Relaxed structures: amorphous As24Ge22Ga11.5S42.5

A learned potential made each cell by melting and quenching, and set its density. DFT then relaxed only the atoms.

A cell of the glass (As19Ga9Ge18S34), relaxed in r2SCAN-D3:
80
Lattice="12.5468 0 0 0 12.5468 0 0 0 12.5468" pbc="T T T"
Ga 12.123 11.804 0.141
As 3.887 8.087 0.182
S 7.715 5.257 0.27
S 11.022 1.318 0.359
Ge 5.361 1.306 0.502
Ge 6.696 8.822 0.684
Ge 9.295 8.851 0.814
Ge 2.851 2.18 0.907
S 1.668 12.066 0.883
Ga 9.786 5.068 1.049
S 3.972 4.424 1.398
Ge 1.695 8.188 1.441
S 11.06 10.277 1.555
S 8.485 12.449 1.775
S 10.127 7.091 2.193
Ge 11.517 2.061 2.417
S 5.809 10.178 2.46
S 0.832 3.197 2.612
S 1.086 6.368 2.617
Ge 6.414 12.477 2.649
S 9.792 3.454 2.892
Ge 3.096 5.59 3.117
Ga 1.438 12.081 3.087
Ge 7.879 7.011 3.204
Ge 9.769 11.329 3.312
S 4.72 7.053 3.377
As 1.738 9.681 3.471
S 11.782 0.326 3.788
Ga 4.133 9.236 3.843
S 3.134 0.689 3.965
Ge 1.799 2.363 4.57
S 3.369 4.064 4.804
S 8.252 8.969 4.896
S 6.863 12.492 4.966
Ga 10.368 4.312 5.129
As 11.549 7.556 5.122
S 8.386 5.657 5.165
As 12.527 5.347 5.505
As 1.028 8.805 5.721
Ge 6.675 10.44 5.791
S 4.642 9.667 6.01
As 12.104 10.735 6.178
S 10.026 2.511 6.416
As 8.171 7.462 6.694
Ge 1.047 1.534 6.87
S 1.358 11.845 6.956
S 5.852 4.411 7.106
Ga 3.654 4.05 7.317
As 10.545 7.53 7.375
S 3.139 1.899 7.571
S 7.612 10.36 7.849
Ge 11.718 2.854 7.857
Ge 12.465 5.252 8.023
As 11.194 9.74 8.295
S 2.339 5.512 8.427
S 0.561 8.612 8.765
As 6.809 0.917 8.929
S 8.843 5.137 9.15
Ge 6.644 4.706 9.159
As 5.812 9.937 9.27
As 4.742 12.237 9.411
S 10.881 1.96 9.695
S 6.068 6.765 9.929
As 5.819 2.687 10.373
S 12.534 11.488 10.549
Ge 12.185 6.294 10.642
As 8.313 0.057 10.709
S 3.203 8.811 10.737
Ge 2.017 5.106 10.814
Ga 1.037 9.537 10.797
Ga 8.15 6.461 10.921
As 2.097 2.642 11.041
S 9.514 8.273 11.183
Ga 12.249 2.646 11.367
As 6.82 10.719 11.455
As 4.697 11.773 11.851
As 7.54 1.983 12.046
As 4.203 5.663 12.001
S 11.686 4.684 12.429
S 0.105 8.236 12.459

A cell of the glass (As19Ga9Ge17S33), relaxed in r2SCAN-D3:
78
Lattice="12.4399 0 0 0 12.4399 0 0 0 12.4399" pbc="T T T"
Ga 1.707 3.753 0.054
S 10.466 5.099 0.435
S 8.749 1.782 0.543
Ge 3.489 1.007 0.586
Ge 8.11 4.969 0.838
Ga 8.766 12.022 0.957
Ga 10.81 2.49 1.185
As 1.2 0.36 1.302
Ge 11.176 9.221 1.433
Ga 2.486 9.465 1.72
S 3.875 7.609 1.822
Ge 10.317 6.786 1.977
S 8.1 6.866 2.199
Ge 5.685 9.764 2.242
S 5.7 3.539 2.308
S 10.305 11.11 2.341
S 2.038 3.872 2.375
Ge 5.026 1.383 2.519
S 0.551 8.701 2.672
S 6.743 12.289 2.733
S 3.662 10.887 3.083
S 11.066 2.421 3.413
Ge 8.003 3.67 3.465
Ga 0.087 4.091 3.546
Ge 3.934 4.26 3.837
S 11.304 5.988 3.813
S 3.679 1.834 4.335
S 6.295 9.198 4.513
Ga 0.088 9.115 4.883
S 7.698 1.893 5.004
S 10.279 8.971 4.996
Ge 7.33 11.367 5.012
S 7.578 5.201 5.229
Ge 4.104 9.921 5.327
S 1.385 4.103 5.57
S 0.658 11.175 5.561
S 1.663 7.731 5.779
Ga 4.403 1.377 6.426
S 5.35 11.774 6.388
Ge 7.653 3.457 6.567
As 11.097 1.414 6.785
As 10.84 5.583 6.795
Ge 0.829 5.989 6.782
Ge 10.244 7.969 6.942
Ga 0.72 2.667 7.241
As 7.873 7.817 7.283
S 2.403 1.14 7.46
Ge 0.333 10.72 7.725
As 5.607 2.979 7.887
S 4.842 7.034 7.863
As 9.532 2.809 8.079
S 11.655 8.862 8.432
As 7.303 9.797 8.641
As 8.249 0.76 8.693
As 7.919 5.754 8.684
S 2.266 10.357 8.695
Ge 4.289 5.088 8.814
As 11.853 0.267 8.877
As 1.835 5.645 9.013
As 10.254 5.055 9.176
S 0.752 3.74 9.272
Ge 5.71 8.221 9.639
Ge 2.413 0.062 9.683
As 4.998 12.1 9.887
As 6.314 1.764 9.966
As 9.872 12.201 10.264
As 9.085 9.81 10.406
As 7.075 6.56 10.832
S 5.196 5.265 11.029
S 4.076 8.799 10.951
S 3.628 2.774 11.735
S 12.112 9.715 11.884
S 1.527 5.962 11.979
As 0.136 1.891 12.102
Ga 3.584 6.885 12.107
S 7.692 10.529 12.053
S 4.892 11.944 12.144
As 1.631 10.797 12.25

A cell of the glass (As19Ga9Ge17S34), relaxed in r2SCAN-D3:
79
Lattice="12.4955 0 0 0 12.4955 0 0 0 12.4955" pbc="T T T"
S 9.038 5.559 0.072
Ge 5.304 6.173 0.283
Ge 8.401 7.661 0.331
Ge 0.9 9.786 0.317
Ga 1.908 4.864 0.807
Ga 2.934 1.018 1.098
S 9.502 1.622 1.147
As 7.378 2.357 1.236
S 3.551 3.218 1.235
S 0.611 0.571 1.462
Ga 11.624 2.437 1.565
As 4.485 10.45 1.835
Ge 8.452 10.697 2.064
S 0.946 6.164 2.293
S 4.49 6.21 2.404
S 10.748 10.899 2.404
S 8.521 8.262 2.514
As 2.175 9.522 2.453
S 4.32 0.078 2.588
Ge 10.854 7.913 2.945
S 7.098 3.616 3.093
Ga 4.854 4.012 3.068
S 12.322 2.746 3.649
S 10.165 5.716 3.696
Ga 12.345 4.935 3.836
Ge 5.57 9.675 4.045
As 1.476 11.245 4.041
S 7.567 10.905 4.311
As 6.365 7.258 4.352
Ge 11.543 10.99 4.492
Ge 2.445 7.519 4.658
S 3.642 3.233 4.79
S 10.886 8.805 5.209
S 4.561 6.8 5.782
As 4.334 10.937 5.779
S 0.623 5.66 5.906
Ga 8.75 9.674 5.916
As 2.138 9.814 5.895
Ge 10.099 6.298 6.009
Ge 10.295 0.083 6.088
S 7.834 7.607 6.156
As 1.373 1.427 6.268
As 6.742 4.36 6.38
S 10.104 3.34 6.603
As 8.043 2.308 6.69
As 4.775 2.939 6.758
Ge 1.4 3.834 7.047
S 5.464 10.098 7.508
S 9.378 11.021 7.536
As 2.953 0.026 7.651
As 12.093 0.697 7.746
Ga 4.722 8.006 7.781
As 3.528 4.623 8.055
S 2.459 7.85 8.207
Ga 7.123 5.475 8.559
As 1.027 11.341 8.607
Ge 10.283 3.884 8.776
S 0.081 4.222 9.015
S 9.369 5.878 9.034
Ga 7.736 1.99 9.175
Ge 4.339 1.197 9.429
S 5.96 7.163 9.407
S 6.356 0.26 9.677
S 6.593 3.819 10.144
S 9.792 2.253 10.164
As 3.533 3.475 10.263
S 12.364 7.497 10.261
Ge 2.075 7.723 10.351
Ge 1.087 2.749 10.48
Ge 1.107 0.236 10.585
S 2.599 9.622 11.334
S 3.237 0.194 11.457
As 3.195 5.851 11.469
S 9.825 9.035 11.786
S 0.072 3.776 12.312
Ge 7.116 4.424 12.317
As 12.13 11.88 12.301
As 11.725 7.872 12.402
S 6.276 8.192 12.489

A cell of the glass (As19Ga9Ge18S34), relaxed in r2SCAN-D3:
80
Lattice="12.5468 0 0 0 12.5468 0 0 0 12.5468" pbc="T T T"
Ge 12.381 6.651 0.011
S 8.625 11.433 0.585
S 10.618 7.992 0.693
S 3.827 9.472 0.932
S 1.424 11.797 0.908
As 5.709 1.446 0.994
S 4.008 2.879 1.085
Ge 10.282 0.209 1.159
Ge 5.493 6.836 1.433
S 7.667 5.707 1.537
S 1.44 6.319 1.63
As 10.351 4.183 1.763
As 8.96 2.183 1.865
Ge 1.672 9.2 1.958
S 12.159 3.111 2.49
S 6.513 8.528 2.914
S 10.905 11.388 3.021
Ga 4.313 3.734 3.159
S 5.496 11.962 3.249
Ga 0.742 4.875 3.283
Ge 8.631 7.233 3.279
S 4.698 5.872 3.403
Ge 2.661 12.319 3.663
As 11.662 8.29 3.911
Ga 5.017 9.879 3.911
S 2.668 9.842 4.123
S 2.279 3.326 4.233
S 6.107 2.747 4.349
As 9.152 11.989 4.472
S 8.7 5.123 4.618
Ge 0.002 11.922 4.676
S 12.422 6.3 4.942
Ga 5.582 0.64 5.121
S 10.585 0.99 5.372
S 3.424 0.379 5.919
As 8.707 8.423 5.874
As 11.958 9.768 5.857
Ga 10.445 5.666 5.957
As 4.013 7.266 6.031
Ge 7.16 4.012 6.132
Ga 2.603 2.499 6.386
As 5.2 9.403 6.37
As 9.716 10.577 6.414
S 6.922 12.319 6.717
Ge 9.146 2.002 7.096
S 3.906 3.959 7.429
As 5.911 6.355 7.369
S 10.012 7.349 7.356
S 0.751 1.779 7.476
S 10.571 3.911 7.45
As 7.08 8.535 7.661
As 2.327 7.186 7.885
As 1.876 9.588 8.028
As 0.11 3.708 8.339
As 5.324 0.086 8.392
Ge 4.167 10.307 8.389
S 6.898 3.037 9.083
Ge 4.315 6.847 9.284
Ga 4.651 3.407 9.527
S 9.932 1.343 9.641
S 10.294 9.93 9.927
S 4.916 8.914 10.027
As 12.035 11.291 10.042
S 3.554 1.536 10.257
As 6.738 11.876 10.269
Ge 11.565 2.834 10.396
Ge 1.37 9.755 10.433
Ge 7.781 1.559 10.508
S 9.362 5.563 10.684
S 4.378 5.275 10.843
S 1.069 7.555 10.903
Ge 4.796 0.207 11.573
S 0.58 1.8 11.572
S 7.458 8.56 11.725
Ge 10.925 4.645 11.917
Ga 9.371 9.66 11.931
Ge 3.043 10.902 12.007
Ge 12.211 12.435 12.203
Ga 8.625 6.823 12.361
As 7.514 2.856 12.53

A cell of the glass (As19Ga9Ge17S33), relaxed in r2SCAN-D3:
78
Lattice="12.4399 0 0 0 12.4399 0 0 0 12.4399" pbc="T T T"
Ge 8.285 10.342 0.335
S 0.959 9.493 0.457
S 1.648 6.307 0.633
As 10.861 5.336 1.008
S 9.786 8.384 1.08
As 9.93 1.788 1.449
S 4.442 2.418 1.421
Ge 3.692 11.165 1.364
Ge 7.875 7.074 1.463
As 11.216 12.107 1.519
Ge 1.104 0.767 1.741
S 4.521 5.993 1.722
Ge 6.044 0.028 1.826
Ga 5.745 4.185 1.761
As 1.327 3.193 2.116
Ge 1.754 8.041 2.124
S 7.45 10.711 2.404
Ge 11.345 3.505 2.596
Ge 7.814 1.635 2.929
Ge 5.553 7.482 3.005
S 3.645 8.928 2.977
S 2.292 11.84 3.036
Ga 10.626 8.252 3.202
S 7.407 3.948 3.323
S 0.343 7.668 3.724
As 2.339 3.548 4.252
S 9.222 6.777 4.369
S 10.187 10.042 4.515
As 9.445 0.931 4.642
As 11.222 4.152 5.009
S 4.949 6.284 5.022
As 5.552 0.403 5.212
As 0.586 2.488 5.481
Ga 6.396 4.39 5.515
Ge 9.202 8.497 5.73
As 7.757 11.924 5.741
As 9.267 2.923 5.96
S 2.223 12.429 6.374
As 5.099 2.505 6.451
S 7.087 9.115 6.569
Ga 5.294 7.648 6.822
S 3.544 9.227 6.804
Ge 4.183 11.558 6.904
S 7.541 5.406 7.275
S 11.117 12.371 7.345
Ge 0.992 3.528 7.683
S 10.245 8.403 7.664
S 2.816 4.898 7.758
S 11.652 4.94 7.849
Ge 7.919 0.419 8.032
Ga 0.791 0.2 8.096
As 10.03 1.756 8.068
As 6.523 2.418 8.476
Ga 8.388 9.305 8.548
As 5.926 6.123 8.677
Ga 3.171 9.781 9.078
S 4.692 11.45 9.074
S 1.017 10.606 9.306
S 0.978 2.09 9.378
S 8.231 11.252 9.578
As 4.402 2.173 9.682
As 3.957 4.647 9.686
Ge 11.5 5.489 9.991
S 12.241 7.606 10.047
Ge 7.593 7.495 10.092
S 9.151 5.7 10.223
S 3.46 8.11 10.544
As 10.028 2.345 11.432
Ga 0.84 11.432 11.402
Ge 1.47 7.804 11.468
S 11.114 11.787 11.737
Ga 5.492 2.149 11.847
As 12.035 3.858 11.803
S 6.692 4.308 12.043
Ge 8.931 4.408 12.12
S 6.769 8.168 12.07
S 6.885 0.397 12.157
S 2.218 0.531 12.185

A cell of the glass (As19Ga9Ge18S34), relaxed in r2SCAN-D3:
80
Lattice="12.5468 0 0 0 12.5468 0 0 0 12.5468" pbc="T T T"
Ga 8.896 4.333 0.113
S 2.032 8.633 0.117
S 5.927 8.736 0.089
Ge 8.054 7.551 0.426
Ga 5.426 3.785 0.589
S 8.408 2.14 0.685
As 3.455 0.275 0.88
Ge 2.568 6.607 0.9
Ga 11.487 6.606 1.025
Ge 10.741 10.011 0.982
As 5.894 0.245 1.208
S 3.271 2.476 1.341
S 8.646 10.77 1.448
S 0.884 5.405 1.458
S 12.08 11.758 1.54
S 10.166 4.957 1.804
Ga 5.677 8.506 2.337
S 11.27 8.411 2.411
S 6.02 4.015 2.804
S 3.832 7.232 2.808
S 7.578 7.387 2.866
Ge 2.899 12.396 3.279
Ga 4.152 2.742 3.462
Ge 8.359 9.578 3.624
S 5.99 10.334 3.649
S 1.155 1.196 3.758
S 2.511 10.241 3.797
Ge 12.075 12.216 3.781
Ga 4.791 5.506 4.123
S 10.077 0.532 4.287
S 4.509 0.793 4.479
S 3.02 4.253 4.644
As 0.945 6.734 4.816
As 11.554 5.521 4.962
S 8.501 3.785 5.115
Ge 0.804 10.582 5.238
S 12.281 3.468 5.321
Ga 10.303 2.43 5.505
Ge 8.84 6.066 5.673
As 12.066 8.541 5.672
Ge 5.256 9.362 5.835
S 6.01 5.919 5.989
Ge 6.357 3.559 6.35
S 7.65 9.635 6.661
As 4.585 11.56 7.109
Ge 2.129 11.215 7.329
Ge 8.155 11.871 7.311
As 2.307 6.585 7.467
S 10.396 11.178 7.509
As 2.548 2.658 7.644
S 9.884 2.023 7.779
S 9.649 5.828 7.917
Ge 9.55 8.73 7.917
As 0.192 7.858 7.982
As 1.087 0.74 8.312
As 1.223 4.615 8.582
S 6.851 3.618 8.706
S 5.572 8.135 8.719
Ga 11.164 0.396 8.765
Ge 9.004 3.921 8.835
As 0.905 9.915 9.038
Ge 5.395 10.367 9.098
As 3.804 7.015 9.442
As 3.89 2 9.742
As 7.576 11.129 10.014
As 8.65 8.932 10.307
Ge 2.65 8.946 10.493
Ge 2.524 3.883 10.57
As 1.924 0.688 10.69
S 10.202 3.854 10.761
S 3.946 10.745 10.77
S 10.723 0 10.901
As 11.005 9.356 11.134
S 11.28 7.132 11.369
S 0.921 2.595 11.476
As 6.508 1.843 11.979
S 3.83 5.309 12.041
S 7.056 5.493 12.171
Ge 10.757 1.866 12.252
Ga 6.791 10.913 12.449
